Relaxed structures from a DFT study of interstitial H at the Si core of the basal 90° Shockley partial in SiC (P63mc)

They can include metastable forms and reference structures, such as a clean host or a free molecule. Learned potentials proposed many of the starting structures, and made any amorphous part.

The defect in the dipole's cell (C448HSi448, charge +3), relaxed in r2SCAN:
897
Lattice="19.5527 -20.1928 -1.5565 17.7566 20.1928 1.5522 0 0 12.3107" pbc="T T T"
Si 8.973 -2.386 -0.185
C 8.889 -5.504 -0.064
C 17.581 -17.964 -0.022
Si 19.378 -17.341 -0.014
C 19.457 -15.449 -0.014
Si 15.951 -14.788 -0.017
Si 21.249 -14.825 -0.013
C 15.973 -12.902 -0.015
C 21.285 -12.922 -0.014
Si 14.212 -12.267 -0.016
Si 19.516 -12.288 -0.013
Si 24.855 -12.316 -0.019
C 14.206 -10.398 -0.015
C 19.521 -10.396 -0.011
C 24.866 -10.401 -0.013
Si 12.432 -9.784 -0.017
Si 17.744 -9.764 -0.012
Si 23.084 -9.763 -0.01
Si 28.434 -9.77 -0.016
C 12.412 -7.914 -0.02
C 17.72 -7.872 -0.009
C 23.075 -7.848 -0.005
C 28.442 -7.835 -0.009
Si 8.883 -7.35 -0.037
Si 14.171 -7.279 -0.012
Si 19.488 -7.245 -0.006
Si 24.856 -7.212 -0.004
Si 30.235 -7.216 -0.019
C 14.13 -5.404 -0.007
C 19.435 -5.352 -0.001
C 24.828 -5.291 0.005
C 30.259 -5.29 -0.024
Si 10.643 -4.885 -0.019
Si 5.408 -4.812 -0.023
Si 15.873 -4.748 -0.002
Si 21.196 -4.716 0.001
Si 32.083 -4.696 -0.016
Si 26.616 -4.638 0.031
C 10.653 -3.056 -0.007
C 5.489 -2.927 -0.02
C 15.776 -2.856 0.008
C 21.083 -2.815 0.005
C 32.159 -2.784 -0.024
Si 13.987 -2.253 0.008
Si 3.789 -2.239 0.008
Si 19.257 -2.202 0.006
Si 24.64 -2.14 0.032
Si 30.38 -2.12 -0.037
C 13.788 -0.366 0.033
C 19.054 -0.315 0.013
C 24.225 -0.261 -0.015
C 36.001 -0.303 -0.016
C 26.563 -2.684 0.084
C 4.053 -0.347 0.068
Si 5.933 0.242 0.122
Si 11.991 0.229 0.074
Si 27.432 0.545 0.21
Si 9.406 0.204 1.202
H 26.253 0.175 1.188
C 8.071 -3.028 1.362
C 8.97 2.095 1.413
C 20.232 -17.98 1.529
C 22.121 -15.467 1.527
C 16.811 -15.43 1.521
Si 23.923 -14.854 1.521
Si 18.593 -14.805 1.523
C 13.329 -12.877 1.522
C 18.625 -12.911 1.525
C 23.955 -12.941 1.521
Si 16.862 -12.276 1.523
Si 22.181 -12.299 1.525
C 11.55 -10.408 1.522
C 16.861 -10.396 1.525
C 22.191 -10.396 1.528
C 27.54 -10.412 1.523
Si 9.774 -9.802 1.52
Si 15.087 -9.771 1.524
Si 20.409 -9.765 1.529
Si 25.761 -9.764 1.526
C 9.765 -7.942 1.509
C 15.063 -7.891 1.525
C 20.391 -7.863 1.532
C 25.762 -7.836 1.533
Si 11.529 -7.321 1.524
Si 16.824 -7.256 1.53
Si 22.165 -7.234 1.534
Si 27.549 -7.202 1.534
C 6.256 -5.457 1.514
C 11.509 -5.463 1.529
C 16.773 -5.37 1.536
C 22.117 -5.333 1.54
C 27.557 -5.272 1.544
Si 8.029 -4.876 1.456
Si 13.24 -4.785 1.531
Si 18.524 -4.729 1.539
Si 23.887 -4.692 1.542
Si 29.387 -4.671 1.529
C 2.886 -2.872 1.539
C 13.168 -2.895 1.545
C 18.415 -2.833 1.547
C 29.457 -2.765 1.527
Si 6.372 -2.359 1.525
Si 11.395 -2.31 1.528
Si 21.929 -2.185 1.549
Si 33.12 -2.177 1.519
C 1.34 -0.318 1.546
C 33.354 -0.28 1.489
Si 35.167 0.339 1.516
Si 29.985 0.4 1.513
Si 24.843 0.547 1.495
C 3.353 2.193 1.548
C 30.099 2.291 1.544
Si 5.185 2.794 1.543
Si 10.754 2.756 1.517
Si 21.458 2.872 1.549
Si 31.881 2.906 1.533
C 5.25 4.696 1.534
C 10.69 4.659 1.532
C 16.071 4.712 1.546
C 21.399 4.749 1.548
C 31.927 4.784 1.535
Si 7.059 5.304 1.508
Si 12.47 5.315 1.541
Si 17.836 5.357 1.547
Si 23.142 5.412 1.549
Si 28.431 5.466 1.537
C 7.079 7.228 1.527
C 12.446 7.226 1.541
C 17.801 7.25 1.545
C 23.121 7.281 1.544
C 28.426 7.322 1.536
Si 10.656 7.85 1.538
Si 16.013 7.87 1.544
Si 21.34 7.891 1.544
Si 26.654 7.924 1.54
C 10.659 9.771 1.541
C 16.008 9.765 1.543
C 21.33 9.764 1.542
C 26.645 9.777 1.534
Si 14.23 10.401 1.543
Si 19.557 10.398 1.543
Si 24.867 10.386 1.537
C 24.866 12.249 1.533
C 14.25 12.31 1.544
C 19.572 12.286 1.543
Si 16.041 12.929 1.544
Si 21.347 12.9 1.54
C 16.093 14.825 1.545
C 21.388 14.78 1.541
Si 17.892 15.449 1.546
Si 16.255 17.993 1.546
C 23.773 -2.786 1.552
Si 16.607 -2.217 1.55
Si 27.673 -2.12 1.587
C 11.156 -0.421 1.595
C 16.398 -0.331 1.57
C 21.688 -0.295 1.553
Si 3.153 0.301 1.564
Si 14.569 0.286 1.59
Si 19.88 0.33 1.555
C 14.386 2.178 1.555
C 19.726 2.219 1.551
C 24.92 2.366 1.552
Si 16.152 2.823 1.552
Si 26.673 2.984 1.591
C 26.668 4.829 1.556
C 18 17.346 1.551
C 28.211 -0.239 1.685
C 6.745 -0.524 1.757
C 8.277 -0.527 2.471
Si 8.807 -2.357 2.905
Si 8.882 -7.337 3.043
C 8.878 -5.48 3.019
Si 10.617 -4.829 3.05
C 30.829 -0.251 3.013
Si 32.582 0.367 3.046
Si 7.944 2.717 2.971
C 7.956 4.64 3.026
C 17.577 -17.963 3.06
Si 19.375 -17.339 3.065
C 19.455 -15.448 3.063
Si 15.961 -14.773 3.06
Si 21.247 -14.824 3.064
C 15.98 -12.893 3.063
C 21.284 -12.921 3.064
Si 14.215 -12.267 3.062
Si 19.515 -12.288 3.065
Si 24.857 -12.318 3.058
C 14.208 -10.4 3.064
C 19.521 -10.396 3.067
C 24.867 -10.403 3.065
Si 12.434 -9.789 3.061
Si 17.744 -9.765 3.066
Si 23.085 -9.764 3.067
Si 28.434 -9.77 3.064
C 12.418 -7.925 3.058
C 17.72 -7.873 3.069
C 23.076 -7.848 3.072
C 28.442 -7.835 3.073
Si 14.173 -7.281 3.063
Si 19.488 -7.245 3.072
Si 24.857 -7.213 3.072
Si 30.236 -7.216 3.074
C 14.133 -5.405 3.066
C 19.435 -5.353 3.077
C 24.83 -5.292 3.076
C 30.262 -5.292 3.081
Si 5.409 -4.818 3.063
Si 15.872 -4.746 3.075
Si 21.196 -4.716 3.08
Si 32.09 -4.703 3.071
Si 26.62 -4.642 3.069
C 5.495 -2.941 3.072
C 10.575 -2.936 3.058
C 15.771 -2.853 3.085
C 21.085 -2.816 3.09
C 32.18 -2.802 3.073
C 26.571 -2.691 3.061
Si 3.784 -2.249 3.078
Si 13.977 -2.247 3.09
Si 19.26 -2.204 3.089
Si 24.674 -2.149 3.061
Si 30.419 -2.125 3.063
C 3.971 -0.351 3.107
C 13.701 -0.366 3.145
C 19.062 -0.316 3.096
C 24.362 -0.255 3.066
C 35.995 -0.302 3.069
Si 5.766 0.239 3.145
Si 0.507 0.321 3.089
Si 17.246 0.312 3.1
Si 22.507 0.362 3.089
C 6.069 2.13 3.066
C 11.665 2.12 3.088
C 17.076 2.204 3.09
C 22.357 2.246 3.093
C 32.719 2.258 3.066
C 27.543 2.375 3.121
Si 2.492 2.829 3.09
Si 13.453 2.783 3.093
Si 18.823 2.846 3.088
Si 24.065 2.943 3.107
Si 34.5 2.877 3.069
Si 29.299 3.017 3.071
C 13.38 4.681 3.083
C 18.745 4.729 3.087
C 24.036 4.798 3.096
C 29.306 4.857 3.07
Si 9.76 5.276 3.066
Si 15.156 5.336 3.085
Si 20.498 5.378 3.086
Si 31.082 5.449 3.072
Si 25.785 5.452 3.091
C 9.76 7.207 3.075
C 15.124 7.239 3.083
C 20.467 7.261 3.084
C 25.774 7.308 3.081
Si 7.979 7.857 3.07
Si 13.334 7.859 3.082
Si 18.682 7.88 3.083
Si 23.995 7.907 3.082
Si 29.316 7.929 3.074
C 13.333 9.767 3.083
C 18.674 9.765 3.082
C 23.985 9.767 3.078
Si 11.554 10.414 3.081
Si 16.898 10.399 3.082
Si 22.211 10.392 3.08
C 11.568 12.342 3.083
C 16.918 12.298 3.083
C 22.217 12.269 3.079
Si 13.368 12.947 3.082
Si 18.7 12.918 3.082
Si 23.99 12.87 3.072
C 18.752 14.808 3.084
C 13.409 14.852 3.082
Si 20.539 15.427 3.083
Si 15.224 15.465 3.084
C 15.324 17.366 3.084
Si 18.91 17.978 3.091
Si 11.819 0.22 3.19
Si 27.898 0.573 3.369
Si 8.339 0.212 4.293
C 8.057 -3.007 4.496
Si 29.996 0.56 4.455
C 8.797 2.08 4.503
C 20.231 -17.979 4.603
C 22.121 -15.465 4.602
C 16.807 -15.431 4.6
Si 23.923 -14.853 4.596
Si 18.592 -14.806 4.603
C 13.326 -12.881 4.601
C 18.625 -12.912 4.604
C 23.954 -12.94 4.597
Si 16.862 -12.276 4.603
Si 22.181 -12.299 4.602
C 11.551 -10.408 4.6
C 16.861 -10.395 4.605
C 22.191 -10.397 4.605
C 27.54 -10.412 4.6
Si 9.774 -9.803 4.595
Si 15.087 -9.769 4.603
Si 20.41 -9.764 4.606
Si 25.761 -9.764 4.604
C 9.766 -7.945 4.582
C 15.062 -7.889 4.604
C 20.393 -7.861 4.61
C 25.76 -7.835 4.61
Si 11.528 -7.319 4.588
Si 16.823 -7.256 4.608
Si 22.168 -7.233 4.611
Si 27.544 -7.196 4.61
C 6.257 -5.463 4.596
C 11.507 -5.457 4.582
C 16.771 -5.371 4.613
C 22.126 -5.328 4.617
C 27.533 -5.252 4.619
Si 8.02 -4.867 4.555
Si 13.246 -4.796 4.605
Si 18.523 -4.73 4.617
Si 23.901 -4.687 4.618
Si 29.339 -4.624 4.604
C 2.889 -2.866 4.619
C 13.182 -2.917 4.617
C 18.412 -2.835 4.624
C 23.817 -2.77 4.624
C 29.331 -2.632 4.595
Si 11.413 -2.364 4.628
Si 6.376 -2.299 4.608
Si 16.607 -2.219 4.625
Si 21.952 -2.193 4.625
Si 33.127 -2.177 4.604
Si 27.397 -2.114 4.646
C 1.357 -0.318 4.637
C 16.409 -0.332 4.633
C 21.727 -0.302 4.633
C 33.356 -0.28 4.603
Si 14.593 0.287 4.646
Si 19.889 0.331 4.633
Si 35.167 0.34 4.613
Si 25.136 0.409 4.607
C 3.368 2.187 4.632
C 14.401 2.18 4.628
C 19.73 2.219 4.631
C 24.976 2.288 4.627
C 30.154 2.402 4.601
Si 10.683 2.683 4.6
Si 5.205 2.78 4.626
Si 16.16 2.826 4.627
Si 21.46 2.873 4.628
Si 26.679 2.999 4.629
Si 31.914 2.952 4.602
C 10.657 4.619 4.611
C 5.258 4.685 4.615
C 16.075 4.714 4.624
C 21.4 4.749 4.627
C 26.672 4.838 4.632
C 31.947 4.816 4.609
Si 7.066 5.29 4.588
Si 12.453 5.295 4.618
Si 17.838 5.359 4.624
Si 23.142 5.417 4.628
Si 28.436 5.466 4.614
C 7.082 7.22 4.604
C 12.438 7.215 4.619
C 17.802 7.251 4.622
C 23.121 7.284 4.624
C 28.43 7.322 4.615
Si 10.654 7.851 4.615
Si 16.013 7.871 4.621
Si 21.34 7.892 4.622
Si 26.655 7.922 4.618
C 10.659 9.772 4.619
C 16.008 9.766 4.621
C 21.33 9.765 4.619
C 26.644 9.774 4.612
Si 14.23 10.403 4.621
Si 19.557 10.397 4.621
Si 24.869 10.388 4.615
C 14.25 12.313 4.622
C 19.571 12.285 4.621
C 24.867 12.254 4.61
Si 16.041 12.929 4.622
Si 21.346 12.899 4.619
C 16.093 14.826 4.623
C 21.388 14.778 4.62
Si 17.892 15.45 4.624
C 17.999 17.349 4.63
Si 16.252 17.993 4.625
C 6.593 -0.404 4.687
C 26.902 -0.253 4.705
Si 3.181 0.297 4.664
C 11.025 -0.534 4.838
C 9.483 -0.555 5.514
Si 8.973 -2.386 5.971
C 17.578 -17.964 6.135
Si 19.377 -17.341 6.142
C 19.456 -15.449 6.141
Si 15.95 -14.786 6.138
Si 21.248 -14.825 6.142
C 15.973 -12.901 6.14
C 21.285 -12.922 6.142
Si 14.213 -12.265 6.14
Si 19.516 -12.288 6.142
Si 24.855 -12.316 6.136
C 14.206 -10.398 6.14
C 19.521 -10.396 6.144
C 24.866 -10.402 6.142
Si 12.431 -9.784 6.138
Si 17.744 -9.765 6.144
Si 23.084 -9.764 6.145
Si 28.434 -9.77 6.14
C 12.412 -7.914 6.135
C 17.72 -7.873 6.146
C 23.075 -7.85 6.15
C 28.441 -7.833 6.146
Si 8.883 -7.35 6.118
Si 14.171 -7.28 6.143
Si 19.488 -7.246 6.149
Si 30.233 -7.212 6.139
C 8.889 -5.504 6.091
C 14.13 -5.405 6.148
C 30.253 -5.281 6.136
Si 10.643 -4.885 6.137
Si 5.409 -4.812 6.133
Si 32.078 -4.691 6.141
C 10.653 -3.056 6.148
C 5.489 -2.927 6.136
C 32.146 -2.775 6.134
Si 30.362 -2.116 6.121
C 36.007 -0.303 6.145
C 30.609 -0.209 6.072
Si 32.514 0.385 6.117
C 11.691 2.121 6.144
C 32.699 2.264 6.145
Si 7.955 2.721 6.09
Si 24.083 2.934 6.146
Si 29.312 2.995 6.145
C 7.96 4.643 6.126
Si 9.761 5.28 6.145
Si 31.08 5.444 6.149
Si 7.979 7.857 6.147
Si 24.855 -7.217 6.151
C 19.436 -5.353 6.154
C 24.827 -5.297 6.159
Si 15.872 -4.749 6.153
Si 21.197 -4.718 6.156
Si 26.616 -4.653 6.177
C 15.774 -2.858 6.163
C 21.087 -2.817 6.16
C 26.561 -2.712 6.22
Si 13.986 -2.254 6.163
Si 3.79 -2.239 6.164
Si 19.26 -2.205 6.162
Si 24.675 -2.166 6.186
C 13.786 -0.366 6.187
C 4.054 -0.347 6.224
C 19.06 -0.317 6.169
C 24.385 -0.261 6.176
Si 11.989 0.229 6.229
Si 0.503 0.323 6.164
Si 17.235 0.311 6.176
Si 22.509 0.37 6.172
Si 27.479 0.567 6.246
C 6.1 2.139 6.182
C 17.073 2.203 6.17
C 22.37 2.248 6.168
C 27.54 2.362 6.177
Si 2.49 2.833 6.164
Si 13.464 2.795 6.157
Si 18.822 2.845 6.168
Si 34.495 2.875 6.15
C 13.384 4.688 6.158
C 18.745 4.728 6.164
C 24.044 4.788 6.164
C 29.301 4.839 6.154
Si 15.159 5.339 6.16
Si 20.498 5.377 6.164
Si 25.79 5.448 6.168
C 9.761 7.209 6.153
C 15.126 7.24 6.16
C 20.466 7.26 6.161
C 25.775 7.305 6.16
Si 13.334 7.858 6.157
Si 18.682 7.88 6.161
Si 23.997 7.907 6.16
Si 29.316 7.93 6.153
C 13.334 9.766 6.158
C 18.674 9.765 6.16
C 23.986 9.767 6.155
Si 11.556 10.41 6.159
Si 16.898 10.399 6.16
Si 22.211 10.392 6.157
C 11.573 12.334 6.163
C 16.918 12.298 6.161
C 22.218 12.268 6.156
Si 13.37 12.946 6.163
Si 18.7 12.918 6.16
Si 23.991 12.867 6.151
C 18.752 14.809 6.162
C 13.413 14.851 6.166
Si 20.54 15.43 6.161
Si 15.226 15.464 6.164
C 15.328 17.366 6.166
Si 18.913 17.979 6.172
Si 5.934 0.242 6.277
Si 9.405 0.204 7.358
C 8.071 -3.028 7.518
Si 8.029 -4.876 7.612
C 33.347 -0.278 7.647
C 8.969 2.095 7.569
C 20.232 -17.981 7.683
C 22.121 -15.467 7.682
C 16.807 -15.431 7.676
Si 23.923 -14.854 7.676
Si 18.591 -14.806 7.679
C 13.329 -12.877 7.678
C 18.624 -12.912 7.68
C 23.955 -12.942 7.677
Si 16.862 -12.277 7.68
Si 22.181 -12.3 7.68
C 11.55 -10.408 7.678
C 16.861 -10.396 7.681
C 22.191 -10.397 7.683
C 27.54 -10.411 7.678
Si 9.774 -9.803 7.675
Si 15.087 -9.772 7.681
Si 20.409 -9.766 7.684
Si 25.761 -9.765 7.682
C 9.765 -7.942 7.664
C 15.063 -7.891 7.681
C 20.391 -7.864 7.688
C 25.761 -7.837 7.688
Si 11.529 -7.321 7.68
Si 16.823 -7.256 7.686
Si 22.165 -7.237 7.689
Si 27.547 -7.204 7.69
C 6.256 -5.457 7.67
C 11.508 -5.463 7.685
C 16.772 -5.371 7.691
C 22.118 -5.336 7.694
C 27.549 -5.272 7.701
Si 13.24 -4.785 7.687
Si 18.523 -4.731 7.694
Si 23.888 -4.698 7.697
Si 29.371 -4.658 7.686
C 2.887 -2.872 7.695
C 13.168 -2.896 7.7
C 18.413 -2.835 7.7
C 23.782 -2.789 7.704
C 29.414 -2.731 7.683
Si 6.372 -2.359 7.68
Si 11.394 -2.31 7.683
Si 16.605 -2.218 7.704
Si 21.936 -2.193 7.701
Si 33.112 -2.175 7.675
Si 27.597 -2.136 7.735
C 11.156 -0.421 7.75
C 1.343 -0.318 7.702
C 16.393 -0.332 7.721
C 21.714 -0.299 7.704
Si 3.155 0.301 7.72
Si 14.566 0.285 7.743
Si 19.887 0.329 7.706
Si 35.166 0.34 7.673
Si 24.917 0.529 7.716
Si 29.948 0.458 7.651
C 3.354 2.193 7.704
C 14.385 2.178 7.709
C 19.735 2.219 7.705
C 24.959 2.334 7.716
C 30.08 2.317 7.695
Si 5.185 2.794 7.698
Si 10.753 2.756 7.672
Si 16.151 2.823 7.706
Si 21.466 2.875 7.706
Si 31.88 2.915 7.688
Si 26.702 2.981 7.749
C 5.25 4.696 7.69
C 10.69 4.659 7.687
C 16.07 4.712 7.701
C 21.402 4.748 7.703
C 26.675 4.824 7.709
C 31.924 4.789 7.689
Si 7.059 5.304 7.664
Si 12.47 5.315 7.696
Si 17.835 5.358 7.701
Si 23.147 5.407 7.704
Si 28.435 5.47 7.694
C 7.079 7.228 7.682
C 12.445 7.226 7.697
C 17.8 7.25 7.7
C 23.124 7.277 7.699
C 28.428 7.323 7.691
Si 10.656 7.85 7.694
Si 16.012 7.871 7.699
Si 21.342 7.89 7.699
Si 26.655 7.923 7.696
C 10.659 9.772 7.697
C 16.008 9.765 7.699
C 21.331 9.763 7.697
C 26.645 9.776 7.69
Si 14.23 10.401 7.699
Si 19.558 10.397 7.698
Si 24.868 10.386 7.693
C 24.866 12.249 7.689
C 14.251 12.31 7.701
C 19.572 12.286 7.698
Si 16.041 12.929 7.7
Si 21.348 12.899 7.696
C 16.093 14.825 7.702
C 21.389 14.779 7.696
Si 17.893 15.449 7.702
C 18.001 17.346 7.708
Si 16.256 17.994 7.703
C 27.894 -0.224 7.82
C 6.745 -0.524 7.913
C 8.277 -0.527 8.627
Si 8.807 -2.357 9.061
C 30.765 -0.245 9.136
Si 7.944 2.717 9.127
C 17.573 -17.964 9.212
Si 19.373 -17.34 9.219
C 19.454 -15.448 9.218
Si 15.958 -14.776 9.217
Si 21.246 -14.824 9.219
C 15.978 -12.895 9.219
C 21.283 -12.922 9.219
Si 14.214 -12.269 9.219
Si 19.514 -12.288 9.22
Si 24.857 -12.318 9.214
C 14.208 -10.401 9.22
C 19.521 -10.396 9.222
C 24.867 -10.403 9.22
Si 12.434 -9.789 9.217
Si 17.743 -9.766 9.222
Si 23.084 -9.765 9.223
Si 28.434 -9.769 9.22
C 12.418 -7.925 9.213
C 17.719 -7.874 9.224
C 23.075 -7.85 9.227
C 28.441 -7.833 9.229
Si 8.882 -7.337 9.199
Si 14.173 -7.281 9.218
Si 19.487 -7.246 9.227
Si 24.855 -7.216 9.228
Si 30.233 -7.212 9.228
C 8.878 -5.48 9.174
C 14.133 -5.405 9.222
C 19.434 -5.354 9.232
C 24.826 -5.297 9.233
C 30.255 -5.282 9.233
Si 5.409 -4.818 9.219
Si 10.617 -4.829 9.205
Si 15.872 -4.747 9.23
Si 21.195 -4.719 9.234
Si 32.084 -4.699 9.225
Si 26.613 -4.649 9.233
C 5.495 -2.941 9.227
C 10.575 -2.936 9.213
C 15.771 -2.853 9.24
C 21.082 -2.82 9.238
C 32.163 -2.794 9.225
C 26.555 -2.702 9.233
Si 3.785 -2.249 9.234
Si 13.977 -2.247 9.245
Si 19.257 -2.205 9.239
Si 24.67 -2.167 9.228
Si 30.393 -2.124 9.214
C 19.052 -0.317 9.237
C 24.388 -0.269 9.239
C 35.996 -0.302 9.222
Si 0.507 0.321 9.243
Si 17.241 0.312 9.248
Si 22.501 0.364 9.244
Si 32.556 0.371 9.186
C 6.07 2.13 9.222
C 11.664 2.12 9.243
C 17.074 2.204 9.242
C 22.366 2.245 9.246
C 32.705 2.259 9.219
Si 2.492 2.829 9.245
Si 13.452 2.783 9.248
Si 18.821 2.847 9.241
Si 34.494 2.876 9.224
Si 29.293 3.024 9.244
C 7.956 4.64 9.182
C 13.379 4.681 9.238
C 18.745 4.729 9.239
C 24.042 4.789 9.248
C 29.305 4.86 9.229
Si 9.76 5.276 9.221
Si 15.156 5.336 9.24
Si 20.497 5.379 9.24
Si 25.79 5.446 9.249
Si 31.081 5.45 9.23
C 9.76 7.207 9.231
C 15.124 7.239 9.239
C 20.466 7.261 9.238
C 25.776 7.303 9.236
Si 7.979 7.857 9.225
Si 13.333 7.859 9.238
Si 18.682 7.881 9.238
Si 23.997 7.906 9.236
Si 29.315 7.928 9.232
C 13.332 9.768 9.238
C 18.674 9.765 9.237
C 23.986 9.766 9.232
Si 11.554 10.415 9.236
Si 16.899 10.399 9.237
Si 22.212 10.392 9.235
C 11.567 12.345 9.239
C 16.919 12.298 9.238
C 22.218 12.268 9.234
Si 13.367 12.949 9.238
Si 18.701 12.918 9.238
Si 23.99 12.87 9.227
C 18.752 14.807 9.24
C 13.406 14.856 9.237
Si 20.539 15.427 9.238
Si 15.222 15.466 9.239
C 15.318 17.368 9.239
Si 18.911 17.978 9.247
C 3.972 -0.351 9.263
C 13.701 -0.366 9.3
Si 5.767 0.239 9.3
Si 11.819 0.22 9.345
C 27.543 2.384 9.293
Si 24.077 2.933 9.277
Si 27.854 0.584 9.58
Si 8.34 0.212 10.449
Si 29.972 0.547 10.615
Si 9.774 -9.804 10.75
C 9.766 -7.945 10.737
Si 11.528 -7.319 10.743
C 11.507 -5.457 10.738
Si 8.02 -4.867 10.711
C 8.057 -3.007 10.651
C 33.342 -0.281 10.739
C 8.798 2.08 10.658
Si 7.066 5.29 10.743
C 20.23 -17.979 10.757
C 22.12 -15.465 10.757
C 16.807 -15.433 10.755
Si 23.922 -14.853 10.751
Si 18.591 -14.807 10.758
C 13.325 -12.886 10.757
C 18.625 -12.913 10.759
C 23.954 -12.941 10.752
Si 16.862 -12.277 10.759
Si 22.181 -12.299 10.757
C 11.551 -10.409 10.755
C 16.861 -10.396 10.761
C 22.191 -10.397 10.761
C 27.539 -10.413 10.755
Si 15.087 -9.77 10.758
Si 20.41 -9.765 10.762
Si 25.761 -9.764 10.76
C 15.062 -7.889 10.759
C 20.392 -7.862 10.765
C 25.76 -7.835 10.767
Si 16.823 -7.256 10.763
Si 22.167 -7.233 10.767
Si 27.543 -7.194 10.769
C 6.257 -5.463 10.751
C 16.771 -5.37 10.768
C 22.123 -5.33 10.772
C 27.531 -5.249 10.781
Si 13.247 -4.796 10.761
Si 18.523 -4.73 10.772
Si 23.897 -4.689 10.775
Si 29.337 -4.621 10.762
C 2.889 -2.866 10.774
C 13.182 -2.917 10.772
C 18.413 -2.835 10.778
C 23.804 -2.777 10.778
C 29.327 -2.63 10.755
Si 11.414 -2.363 10.783
Si 6.376 -2.299 10.763
Si 16.607 -2.218 10.779
Si 21.938 -2.191 10.775
Si 33.123 -2.178 10.755
Si 27.389 -2.102 10.817
C 6.594 -0.404 10.842
C 1.356 -0.318 10.791
C 16.409 -0.331 10.786
C 21.68 -0.305 10.761
Si 3.181 0.297 10.819
Si 14.593 0.288 10.8
Si 19.87 0.329 10.773
Si 35.16 0.34 10.759
Si 25.102 0.403 10.811
C 3.368 2.187 10.787
C 14.401 2.18 10.782
C 19.723 2.219 10.779
C 24.967 2.287 10.799
C 30.144 2.39 10.762
Si 10.684 2.683 10.756
Si 5.205 2.78 10.782
Si 16.159 2.826 10.781
Si 21.454 2.874 10.783
Si 31.905 2.946 10.763
Si 26.671 2.992 10.811
C 10.657 4.619 10.767
C 5.257 4.685 10.77
C 16.075 4.714 10.778
C 21.398 4.75 10.778
C 26.669 4.834 10.794
C 31.943 4.811 10.766
Si 12.453 5.295 10.774
Si 17.838 5.359 10.779
Si 23.139 5.418 10.78
Si 28.434 5.462 10.778
C 7.081 7.22 10.76
C 12.437 7.215 10.774
C 17.802 7.251 10.777
C 23.12 7.285 10.775
C 28.429 7.319 10.773
Si 10.654 7.851 10.77
Si 16.013 7.871 10.776
Si 21.339 7.893 10.776
Si 26.655 7.92 10.775
C 10.658 9.772 10.774
C 16.008 9.766 10.776
C 21.33 9.765 10.774
C 26.644 9.773 10.767
Si 14.23 10.403 10.775
Si 19.557 10.397 10.776
Si 24.869 10.388 10.77
C 14.25 12.313 10.776
C 19.572 12.285 10.776
C 24.867 12.254 10.765
Si 16.041 12.93 10.776
Si 21.347 12.898 10.774
C 16.093 14.826 10.777
C 21.388 14.778 10.775
Si 17.892 15.45 10.779
C 17.999 17.349 10.784
Si 16.252 17.994 10.779
C 26.885 -0.241 10.932
C 11.026 -0.534 10.994
C 9.484 -0.555 11.669
C 30.644 -0.219 12.212
Si 7.955 2.721 12.246
Si 0.5 0.323 12.316
Si 17.233 0.312 12.331
Si 22.456 0.353 12.299
Si 32.513 0.379 12.264
C 6.1 2.139 12.338
C 11.692 2.121 12.299
C 17.07 2.203 12.324
C 22.348 2.245 12.317
C 32.703 2.26 12.298
Si 2.489 2.832 12.319
Si 13.465 2.795 12.312
Si 18.819 2.844 12.322
Si 24.057 2.947 12.309
Si 34.494 2.873 12.305
Si 29.3 2.969 12.321
C 7.96 4.643 12.281
C 13.385 4.688 12.313
C 18.744 4.728 12.319
C 24.032 4.8 12.314
C 29.298 4.824 12.314
Si 9.761 5.28 12.301
Si 15.16 5.339 12.315
Si 20.497 5.378 12.319
Si 25.783 5.45 12.326
Si 31.076 5.436 12.308
C 9.761 7.209 12.308
C 15.126 7.24 12.315
C 20.466 7.261 12.316
C 25.773 7.307 12.316
Si 7.979 7.857 12.302
Si 13.335 7.858 12.312
Si 18.682 7.88 12.316
Si 23.995 7.907 12.315
Si 29.315 7.929 12.31
C 13.335 9.766 12.313
C 18.673 9.765 12.315
C 23.985 9.768 12.31
Si 11.556 10.41 12.313
Si 16.898 10.399 12.315
Si 22.211 10.392 12.313
C 11.573 12.333 12.315
C 16.918 12.298 12.315
C 22.217 12.268 12.312
Si 13.37 12.946 12.316
Si 18.7 12.919 12.315
Si 23.991 12.867 12.306
C 18.752 14.809 12.317
C 13.413 14.851 12.317
Si 20.539 15.43 12.316
Si 15.225 15.465 12.317
C 15.326 17.366 12.318
Si 18.913 17.979 12.326
C 27.526 2.349 12.357
